Relaxed crystal structures

FeN (F-43m), relaxed in PBEsol:
{"group": "F-43m", "cell": {"a": 4.175}, "sites": [["Fe", "4a", 0, 0, 0], ["N", "4c", 0.25, 0.25, 0.25]]}

CoN (F-43m), relaxed in PBEsol:
{"group": "F-43m", "cell": {"a": 4.197}, "sites": [["Co", "4a", 0, 0, 0], ["N", "4c", 0.25, 0.25, 0.25]]}

HfZr7 (Immm), relaxed in r2SCAN:
{"group": "Immm", "cell": {"a": 3.138, "b": 9.931, "c": 11.855}, "sites": [["Hf", "2a", 0, 0, 0], ["Zr", "2d", 0.5, 0, 0.5], ["Zr", "4j", 0.5, 0, 0.2435], ["Zr", "8l", 0, 0.2427, 0.3742]]}

HfZr7 (P-6m2), relaxed in r2SCAN:
{"group": "P-6m2", "cell": {"a": 6.482, "c": 5.14}, "sites": [["Hf", "1a", 0, 0, 0], ["Zr", "3j", 0.4999, 0.5001, 0], ["Zr", "1f", "2/3", "1/3", 0.5], ["Zr", "3k", 0.1659, 0.8341, 0.5]]}

Pm3Er (P63/mmc), relaxed in r2SCAN:
{"group": "P6_3/mmc", "cell": {"a": 7.384, "c": 5.833}, "sites": [["Pm", "6h", 0.8316, 0.6632, 0.25], ["Er", "2c", "1/3", "2/3", 0.25]]}

Pm3Er (P63/mmc), relaxed in PBEsol:
{"group": "P6_3/mmc", "cell": {"a": 7.171, "c": 5.715}, "sites": [["Pm", "6h", 0.8328, 0.6656, 0.25], ["Er", "2c", "1/3", "2/3", 0.25]]}

Pm3Er (P63/mmc), relaxed in r2SCAN:
{"group": "P6_3/mmc", "cell": {"a": 7.281, "c": 11.672}, "sites": [["Er", "2a", 0, 0, 0], ["Er", "2c", "1/3", "2/3", 0.25], ["Pm", "6g", 0.5, 0, 0], ["Pm", "6h", 0.8335, 0.667, 0.25]]}

Ta5Mo (P4/mmm), relaxed in r2SCAN:
{"group": "P4/mmm", "cell": {"a": 3.263, "c": 9.905}, "sites": [["Ta", "1a", 0, 0, 0], ["Ta", "2g", 0, 0, 0.3422], ["Ta", "2h", 0.5, 0.5, 0.1672], ["Mo", "1d", 0.5, 0.5, 0.5]]}

Ce2Sb (I4/mmm), relaxed in r2SCAN:
{"group": "I4/mmm", "cell": {"a": 4.532, "c": 18.182}, "sites": [["Ce", "4c", 0, 0.5, 0], ["Ce", "4e", 0, 0, 0.1802], ["Sb", "4e", 0, 0, 0.3637]]}
